Relaxed point defects in Zn16S15 (I-43m)

Each is one defect in a periodic cell, named by the atoms that it adds and removes. Nearby atoms may have rearranged, and its site needn't be the most stable one. Unless it was free, the lattice is the bulk crystal's, which may come from another functional.

One Zn vacancy (S30Zn31), relaxed in r2SCAN:
61
Lattice="0 0 -10.6296 0 10.6296 0 10.6296 10.6296 -10.6296" pbc="T T T"
Zn 9.369 14.604 -19.792
Zn 9.027 9.027 -19.595
S 7.967 10.687 -18.554
S 7.922 15.946 -18.524
Zn 9.369 12.097 -17.285
Zn 6.634 9.303 -17.233
Zn 9.303 17.264 -17.233
Zn 6.448 14.835 -17.054
S 7.9 7.9 -15.906
S 7.922 13.365 -15.943
Zn 6.351 6.351 -14.909
Zn 4.206 4.206 -14.811
Zn 9.291 9.291 -14.668
Zn 4.027 9.303 -14.625
Zn 6.621 11.986 -14.638
Zn 9.303 14.656 -14.625
S 5.354 7.9 -13.359
S 7.9 15.983 -13.359
S 2.736 5.317 -13.338
S 7.971 10.618 -13.288
S 2.705 10.687 -13.293
S 5.317 13.365 -13.338
S 10.618 18.601 -13.288
Zn 1.664 9.027 -12.232
Zn 9.027 12.294 -12.232
Zn 4.027 6.634 -11.956
Zn 6.592 9.291 -11.968
Zn 6.634 14.656 -11.956
Zn 9.291 17.221 -11.968
Zn 1.467 3.974 -11.891
Zn 3.974 12.097 -11.891
S 0.01 5.309 -10.62
S 5.302 5.302 -10.596
S 2.705 7.967 -10.572
S 7.971 7.971 -10.641
S 5.309 10.639 -10.62
S 7.967 13.335 -10.572
S 2.567 2.567 -10.537
Zn 3.908 3.908 -9.315
Zn 1.369 6.59 -9.26
Zn 6.621 6.621 -9.273
Zn 6.59 11.999 -9.26
Zn 3.974 9.369 -9.162
S 0.093 2.567 -8.063
S 2.567 10.722 -8.063
S 2.745 5.327 -7.885
S 5.317 7.922 -7.894
S 0.058 7.967 -7.924
S 5.327 13.374 -7.885
Zn 1.315 3.908 -6.721
Zn 1.467 9.369 -6.656
Zn 3.908 11.944 -6.721
Zn 4.206 6.448 -6.424
S 0.01 0.01 -5.321
S 2.745 2.745 -5.302
S 0.033 5.302 -5.328
S 2.736 7.922 -5.313
S 5.302 10.663 -5.328
Zn 1.369 1.369 -4.04
Zn 1.357 6.621 -4.008
S 0.058 2.705 -2.663
